Relaxed structures from a DFT study of the reaction CF3CO* → CF3* + CO* on Rh(111) precovered with 4.0 CO per nm²

They can include metastable forms and reference structures, such as a clean host or a free molecule. Learned potentials proposed many of the starting structures, and made any amorphous part.

A slab (C4O4Rh64), relaxed in rev-vdW-DF2 with the first 32 atoms held:
72
Lattice="10.7803 0 0 -5.3901 9.336 0 0 0 22.5" pbc="T T F"
Rh 0 1.556 6
Rh 2.695 1.556 6
Rh 5.39 1.556 6
Rh 8.085 1.556 6
Rh -1.347 3.89 6
Rh 1.347 3.89 6
Rh 4.043 3.89 6
Rh 6.738 3.89 6
Rh -2.695 6.224 6
Rh 0 6.224 6
Rh 2.695 6.224 6
Rh 5.39 6.224 6
Rh -4.043 8.558 6
Rh -1.348 8.558 6
Rh 1.348 8.558 6
Rh 4.043 8.558 6
Rh 1.347 0.778 8.2
Rh 4.043 0.778 8.2
Rh 6.738 0.778 8.2
Rh 9.433 0.778 8.2
Rh 0 3.112 8.2
Rh 2.695 3.112 8.2
Rh 5.39 3.112 8.2
Rh 8.085 3.112 8.2
Rh -1.347 5.446 8.2
Rh 1.347 5.446 8.2
Rh 4.043 5.446 8.2
Rh 6.738 5.446 8.2
Rh -2.695 7.78 8.2
Rh 0 7.78 8.2
Rh 2.695 7.78 8.2
Rh 5.39 7.78 8.2
Rh 2.694 0.002 10.359
Rh 10.778 -0.001 10.359
Rh -1.353 2.343 10.357
Rh 1.345 2.344 10.373
Rh 4.039 2.341 10.356
Rh 6.729 2.338 10.371
Rh 0.003 4.665 10.357
Rh 2.695 4.67 10.372
Rh 5.378 4.667 10.367
Rh 8.085 4.663 10.359
Rh -4.045 7.004 10.352
Rh -1.346 7.006 10.363
Rh 1.342 7.007 10.365
Rh 4.033 7.002 10.37
Rh 0.003 9.335 10.361
Rh 2.691 9.332 10.357
Rh -1.361 3.929 12.513
Rh -2.711 6.227 12.522
Rh -4.055 8.528 12.514
Rh -1.385 8.58 12.527
Rh 4.056 8.607 12.525
Rh -0.029 1.54 12.592
Rh 2.712 1.541 12.593
Rh 5.359 1.547 12.588
Rh 8.099 1.539 12.599
Rh 1.309 3.885 12.595
Rh 4.031 3.911 12.582
Rh 6.75 3.913 12.599
Rh -0.031 6.219 12.593
Rh 5.396 6.242 12.601
Rh 1.336 8.558 12.585
Rh 2.692 6.231 12.673
C 1.34 2.322 13.955
C 6.742 2.335 13.952
C 4.073 5.435 14.032
C 1.311 7.012 14.006
O 1.344 2.319 15.141
O 6.722 2.334 15.138
O 4.161 5.38 15.209
O 1.208 7.071 15.184
